Relaxed structures from a DFT study of SiCl2OC(CH3)(CHC(CH3)(O)) adsorbed on Si-terminated IrSi(011) (axes b < a < c)

They can include metastable forms and reference structures, such as a clean host or a free molecule. Learned potentials proposed many of the starting structures, and made any amorphous part.

A slab (C5Cl2H7Ir48O2Si49), relaxed in rev-vdW-DF2 with the first 48 atoms held:
113
Lattice="13.176 0 0 -5.5698 11.9409 0 0 0 25" pbc="T T F"
Si 6.923 2.416 6
Si -0.296 2.818 6
Si 2.237 5.401 6
Si 8.194 5.803 6
Si -2.449 8.386 6
Si 3.507 8.788 6
Si 6.04 11.371 6
Si -1.179 11.774 6
Ir 0.398 0.6 6.788
Ir 4.62 2.107 6.788
Ir 8.888 3.585 6.788
Ir -0.066 5.092 6.788
Ir 4.201 6.571 6.788
Ir 8.423 8.078 6.788
Ir -0.485 9.556 6.788
Ir 3.737 11.063 6.788
Ir 6.696 0.194 7.05
Ir 10.963 1.672 7.05
Ir 2.009 3.179 7.05
Ir 6.277 4.657 7.05
Ir -2.677 6.164 7.05
Ir 1.59 7.643 7.05
Ir 5.812 9.15 7.05
Ir -3.096 10.628 7.05
Si 2.703 0.961 7.837
Si 8.66 1.364 7.837
Si 11.193 3.947 7.837
Si 3.973 4.349 7.837
Si 6.506 6.932 7.837
Si -0.713 7.334 7.837
Si 1.82 9.917 7.837
Si 7.777 10.319 7.837
Si 12.434 0.724 8.916
Si 5.215 1.126 8.916
Si 7.747 3.709 8.916
Si 0.528 4.111 8.916
Si 3.061 6.694 8.916
Si 9.018 7.096 8.916
Si -1.625 9.68 8.916
Si 4.331 10.082 8.916
Ir 10.131 0.415 9.704
Ir 1.222 1.894 9.704
Ir 5.444 3.401 9.704
Ir 9.712 4.879 9.704
Ir 0.758 6.386 9.704
Ir 5.025 7.864 9.704
Ir -3.929 9.371 9.704
Ir 0.339 10.849 9.704
Ir 7.523 1.507 9.907
Ir -1.371 2.975 9.909
Ir 2.827 4.484 9.887
Ir 7.112 5.949 9.878
Ir -1.853 7.478 9.902
Ir 2.422 8.945 9.914
Ir 6.64 10.458 9.9
Ir -2.279 11.907 9.968
Si 3.507 2.277 10.732
Si 9.508 2.648 10.731
Si -1.176 5.258 10.727
Si 4.817 5.632 10.708
Si 7.316 8.239 10.7
Si 0.117 8.625 10.747
Si 2.629 11.231 10.733
Si -4.565 11.607 10.758
Si 0.155 2.113 11.92
Si 6.104 2.509 11.925
Si 8.604 5.11 11.864
Si 1.438 5.478 11.865
Si 3.889 8.1 11.881
Si -3.243 8.514 11.893
Si -0.794 11.114 11.882
Si 5.269 11.444 11.875
Ir 2.177 3.274 12.525
Ir 6.291 4.844 12.509
Ir 5.944 9.21 12.534
Ir 6.848 0.291 12.571
Ir 11 1.84 12.569
Ir -2.526 6.263 12.556
Ir 1.592 7.814 12.586
Ir 3.67 5.843 12.737
Ir 7.995 7.305 12.721
Ir 4.178 1.369 12.764
Ir 8.377 2.875 12.791
Ir -0.49 4.316 12.786
Ir -0.985 8.854 12.829
Ir 3.318 10.304 12.791
Ir 7.497 11.816 12.797
Ir -3.032 10.798 12.869
Si 9.111 0.645 13.397
Si 10.354 4.04 13.396
Si -0.279 6.596 13.404
Si 5.656 6.989 13.392
Si 0.999 10.019 13.391
Si 8.127 9.558 13.483
Si 4.431 3.668 13.6
Si 1.839 1.127 13.671
Si -2.885 10.537 15.138
O 4.46 3.875 15.29
H 4.081 1.464 15.463
H 1.976 4.965 15.582
C 1.961 1.164 15.675
Cl 8.456 9.238 15.726
C 3.177 1.997 15.798
H 0.301 2.54 15.897
C 3.324 3.337 15.882
H -0.113 0.828 16.119
O -3.269 11.774 16.141
Cl -1.445 9.462 16.17
C 0.657 1.589 16.319
C 2.41 4.382 16.416
H 1.605 3.968 17.031
H 2.998 5.087 17.024
H 0.772 1.694 17.41

A slab (C5Cl2H7Ir48O2Si49), relaxed in rev-vdW-DF2 with the first 48 atoms held:
113
Lattice="13.176 0 0 -5.5698 11.9409 0 0 0 25" pbc="T T F"
Si 6.923 2.416 6
Si -0.296 2.818 6
Si 2.237 5.401 6
Si 8.194 5.803 6
Si -2.449 8.386 6
Si 3.507 8.788 6
Si 6.04 11.371 6
Si -1.179 11.774 6
Ir 0.398 0.6 6.788
Ir 4.62 2.107 6.788
Ir 8.888 3.585 6.788
Ir -0.066 5.092 6.788
Ir 4.201 6.571 6.788
Ir 8.423 8.078 6.788
Ir -0.485 9.556 6.788
Ir 3.737 11.063 6.788
Ir 6.696 0.194 7.05
Ir 10.963 1.672 7.05
Ir 2.009 3.179 7.05
Ir 6.277 4.657 7.05
Ir -2.677 6.164 7.05
Ir 1.59 7.643 7.05
Ir 5.812 9.15 7.05
Ir -3.096 10.628 7.05
Si 2.703 0.961 7.837
Si 8.66 1.364 7.837
Si 11.193 3.947 7.837
Si 3.973 4.349 7.837
Si 6.506 6.932 7.837
Si -0.713 7.334 7.837
Si 1.82 9.917 7.837
Si 7.777 10.319 7.837
Si 12.434 0.724 8.916
Si 5.215 1.126 8.916
Si 7.747 3.709 8.916
Si 0.528 4.111 8.916
Si 3.061 6.694 8.916
Si 9.018 7.096 8.916
Si -1.625 9.68 8.916
Si 4.331 10.082 8.916
Ir 10.131 0.415 9.704
Ir 1.222 1.894 9.704
Ir 5.444 3.401 9.704
Ir 9.712 4.879 9.704
Ir 0.758 6.386 9.704
Ir 5.025 7.864 9.704
Ir -3.929 9.371 9.704
Ir 0.339 10.849 9.704
Ir 7.513 1.502 9.908
Ir -1.375 2.969 9.908
Ir 7.125 5.963 9.88
Ir -1.856 7.465 9.904
Ir -2.254 11.927 9.9
Ir 2.859 4.516 9.961
Ir 2.42 8.934 9.963
Ir 6.632 10.449 9.97
Si 3.5 2.269 10.748
Si 9.502 2.647 10.718
Si -1.185 5.252 10.717
Si 4.862 5.647 10.658
Si 0.111 8.621 10.714
Si 2.618 11.239 10.711
Si -4.512 11.589 10.709
Si 7.305 8.244 10.757
Si 0.103 2.097 11.889
Si 6.068 2.451 11.916
Si 8.556 5.074 11.864
Si 1.396 5.43 11.853
Si 3.956 8.035 11.896
Si -3.255 8.434 11.897
Si -0.797 11.048 11.879
Si 5.226 11.41 11.863
Ir 6.23 4.782 12.443
Ir 10.955 1.808 12.546
Ir 6.82 0.241 12.57
Ir 2.129 3.201 12.592
Ir -2.568 6.212 12.553
Ir -3.095 10.74 12.568
Ir 7.962 7.262 12.746
Ir 5.917 9.245 12.709
Ir 3.275 10.257 12.733
Ir 7.479 11.769 12.695
Ir 4.166 1.296 12.765
Ir 8.335 2.831 12.759
Ir -0.536 4.289 12.769
Ir 3.617 5.704 12.779
Ir 1.663 7.725 12.824
Ir -0.973 8.786 12.797
Si 9.072 0.597 13.378
Si 1.827 0.987 13.416
Si 10.303 3.994 13.397
Si -0.333 6.545 13.418
Si 0.957 9.989 13.425
Si 5.692 6.869 13.547
Si 4.396 3.557 13.632
Si 8.241 9.514 13.569
Si 2.777 6.775 14.686
C 5.488 9.103 14.973
H 4.531 9.612 15.135
C 5.323 7.598 15.293
O 7.868 9.552 15.284
C 6.577 9.939 15.33
H 5.354 11.69 15.636
H 12.698 0.057 15.66
Cl 4.692 3.424 15.704
O 3.936 7.428 15.675
C 6.335 11.287 15.922
Cl 1.511 5.897 16.093
H 7.255 7.217 16.194
C 6.189 7.097 16.435
H 5.985 6.032 16.612
H 6.342 11.161 17.021
H 5.968 7.659 17.357

A slab (C5Cl2H7Ir48O2Si49), relaxed in rev-vdW-DF2 with the first 48 atoms held:
113
Lattice="13.176 0 0 -5.5698 11.9409 0 0 0 25" pbc="T T F"
Si 6.923 2.416 6
Si -0.296 2.818 6
Si 2.237 5.401 6
Si 8.194 5.803 6
Si -2.449 8.386 6
Si 3.507 8.788 6
Si 6.04 11.371 6
Si -1.179 11.774 6
Ir 0.398 0.6 6.788
Ir 4.62 2.107 6.788
Ir 8.888 3.585 6.788
Ir -0.066 5.092 6.788
Ir 4.201 6.571 6.788
Ir 8.423 8.078 6.788
Ir -0.485 9.556 6.788
Ir 3.737 11.063 6.788
Ir 6.696 0.194 7.05
Ir 10.963 1.672 7.05
Ir 2.009 3.179 7.05
Ir 6.277 4.657 7.05
Ir -2.677 6.164 7.05
Ir 1.59 7.643 7.05
Ir 5.812 9.15 7.05
Ir -3.096 10.628 7.05
Si 2.703 0.961 7.837
Si 8.66 1.364 7.837
Si 11.193 3.947 7.837
Si 3.973 4.349 7.837
Si 6.506 6.932 7.837
Si -0.713 7.334 7.837
Si 1.82 9.917 7.837
Si 7.777 10.319 7.837
Si 12.434 0.724 8.916
Si 5.215 1.126 8.916
Si 7.747 3.709 8.916
Si 0.528 4.111 8.916
Si 3.061 6.694 8.916
Si 9.018 7.096 8.916
Si -1.625 9.68 8.916
Si 4.331 10.082 8.916
Ir 10.131 0.415 9.704
Ir 1.222 1.894 9.704
Ir 5.444 3.401 9.704
Ir 9.712 4.879 9.704
Ir 0.758 6.386 9.704
Ir 5.025 7.864 9.704
Ir -3.929 9.371 9.704
Ir 0.339 10.849 9.704
Ir 7.522 1.506 9.901
Ir -1.371 2.976 9.909
Ir 2.827 4.485 9.891
Ir 7.115 5.959 9.893
Ir -1.849 7.479 9.91
Ir 2.428 8.947 9.914
Ir 6.638 10.455 9.907
Ir -2.278 11.91 9.95
Si 3.504 2.279 10.729
Si 9.505 2.651 10.73
Si -1.174 5.255 10.733
Si 4.819 5.633 10.718
Si 7.309 8.24 10.731
Si 0.143 8.617 10.73
Si 2.632 11.228 10.746
Si -4.57 11.619 10.742
Si 0.157 2.115 11.919
Si 6.104 2.521 11.921
Si 8.601 5.127 11.874
Si 1.444 5.484 11.871
Si 3.894 8.114 11.892
Si -3.234 8.486 11.87
Si -0.773 11.111 11.86
Si 5.257 11.44 11.889
Ir 2.178 3.271 12.536
Ir 6.294 4.85 12.532
Ir 6.853 0.305 12.555
Ir 10.996 1.838 12.563
Ir -2.524 6.251 12.567
Ir 1.593 7.819 12.6
Ir 5.942 9.224 12.585
Ir 4.183 1.367 12.75
Ir 8.374 2.878 12.789
Ir -0.484 4.315 12.792
Ir 3.674 5.843 12.751
Ir 7.999 7.326 12.786
Ir -0.994 8.828 12.779
Ir 3.295 10.307 12.824
Ir -3.002 10.792 12.809
Ir 7.512 11.828 12.793
Si 9.102 0.65 13.408
Si 10.354 4.034 13.394
Si -0.273 6.596 13.415
Si 5.647 6.993 13.408
Si 8.179 9.596 13.389
Si 0.955 10.032 13.432
Si 4.423 3.658 13.611
Si 1.852 1.105 13.668
Si -2.465 10.524 15.055
O 4.451 3.799 15.304
H 4.133 1.368 15.424
C 2.012 1.021 15.671
H 1.925 4.79 15.68
Cl -0.375 10.748 15.707
C 3.224 1.867 15.79
C 3.344 3.211 15.905
H 0.351 2.384 15.991
Cl -2.923 8.708 15.971
O -3.255 11.6 16.035
H -0.047 0.66 16.145
C 0.721 1.417 16.36
C 2.419 4.219 16.489
H 1.659 3.774 17.138
H 3.009 4.942 17.073
H 0.861 1.473 17.452

A slab (C5Cl2H7Ir48O2Si49), relaxed in rev-vdW-DF2 with the first 48 atoms held:
113
Lattice="13.176 0 0 -5.5698 11.9409 0 0 0 25" pbc="T T F"
Si 6.923 2.416 6
Si -0.296 2.818 6
Si 2.237 5.401 6
Si 8.194 5.803 6
Si -2.449 8.386 6
Si 3.507 8.788 6
Si 6.04 11.371 6
Si -1.179 11.774 6
Ir 0.398 0.6 6.788
Ir 4.62 2.107 6.788
Ir 8.888 3.585 6.788
Ir -0.066 5.092 6.788
Ir 4.201 6.571 6.788
Ir 8.423 8.078 6.788
Ir -0.485 9.556 6.788
Ir 3.737 11.063 6.788
Ir 6.696 0.194 7.05
Ir 10.963 1.672 7.05
Ir 2.009 3.179 7.05
Ir 6.277 4.657 7.05
Ir -2.677 6.164 7.05
Ir 1.59 7.643 7.05
Ir 5.812 9.15 7.05
Ir -3.096 10.628 7.05
Si 2.703 0.961 7.837
Si 8.66 1.364 7.837
Si 11.193 3.947 7.837
Si 3.973 4.349 7.837
Si 6.506 6.932 7.837
Si -0.713 7.334 7.837
Si 1.82 9.917 7.837
Si 7.777 10.319 7.837
Si 12.434 0.724 8.916
Si 5.215 1.126 8.916
Si 7.747 3.709 8.916
Si 0.528 4.111 8.916
Si 3.061 6.694 8.916
Si 9.018 7.096 8.916
Si -1.625 9.68 8.916
Si 4.331 10.082 8.916
Ir 10.131 0.415 9.704
Ir 1.222 1.894 9.704
Ir 5.444 3.401 9.704
Ir 9.712 4.879 9.704
Ir 0.758 6.386 9.704
Ir 5.025 7.864 9.704
Ir -3.929 9.371 9.704
Ir 0.339 10.849 9.704
Ir 7.516 1.498 9.888
Ir -1.38 2.971 9.898
Ir 2.831 4.487 9.907
Ir 7.116 5.96 9.912
Ir 2.439 8.942 9.894
Ir 6.635 10.45 9.904
Ir -2.265 11.924 9.895
Ir -1.829 7.507 10.043
Si 3.505 2.264 10.72
Si 9.504 2.648 10.692
Si -1.188 5.254 10.738
Si 4.813 5.63 10.723
Si 7.309 8.232 10.722
Si 0.199 8.614 10.703
Si 2.635 11.222 10.708
Si -4.566 11.607 10.716
Si 0.076 2.08 11.865
Si 6.084 2.448 11.863
Si 8.601 5.068 11.905
Si 1.383 5.45 11.906
Si 3.861 8.048 11.872
Si -3.307 8.386 11.883
Si -0.811 11.039 11.875
Si 5.225 11.39 11.875
Ir 6.823 0.23 12.499
Ir 10.935 1.78 12.514
Ir 5.919 9.178 12.548
Ir -3.133 10.757 12.523
Ir 2.123 3.225 12.551
Ir 6.258 4.785 12.556
Ir 1.545 7.782 12.557
Ir 8.321 2.8 12.698
Ir -0.535 4.254 12.729
Ir -2.602 6.191 12.746
Ir 4.159 1.291 12.775
Ir 3.635 5.809 12.77
Ir 7.938 7.263 12.793
Ir -1.105 8.757 12.809
Ir 3.287 10.24 12.754
Ir 7.455 11.787 12.776
Si 9.059 0.585 13.393
Si 1.829 1.01 13.39
Si 4.379 3.577 13.395
Si 5.604 6.967 13.406
Si 8.15 9.554 13.391
Si 0.992 9.959 13.395
Si 10.331 3.894 13.461
Si -0.284 6.529 13.592
C -2.578 6.365 14.887
Si -1.251 9.121 15.096
O 9.991 4.081 15.22
H -3.064 7.308 15.172
C -1.024 6.516 15.399
C 9.945 5.3 15.627
Cl 0.495 10.344 15.71
H -0.577 4.452 15.907
O -0.917 7.778 16.043
Cl -2.744 10.079 16.2
C -0.489 5.457 16.345
H 0.58 5.654 16.519
H 8.205 5.911 16.623
C 9.222 5.566 16.894
H -1 5.482 17.321
H 9.127 4.657 17.5
H 9.696 6.383 17.456
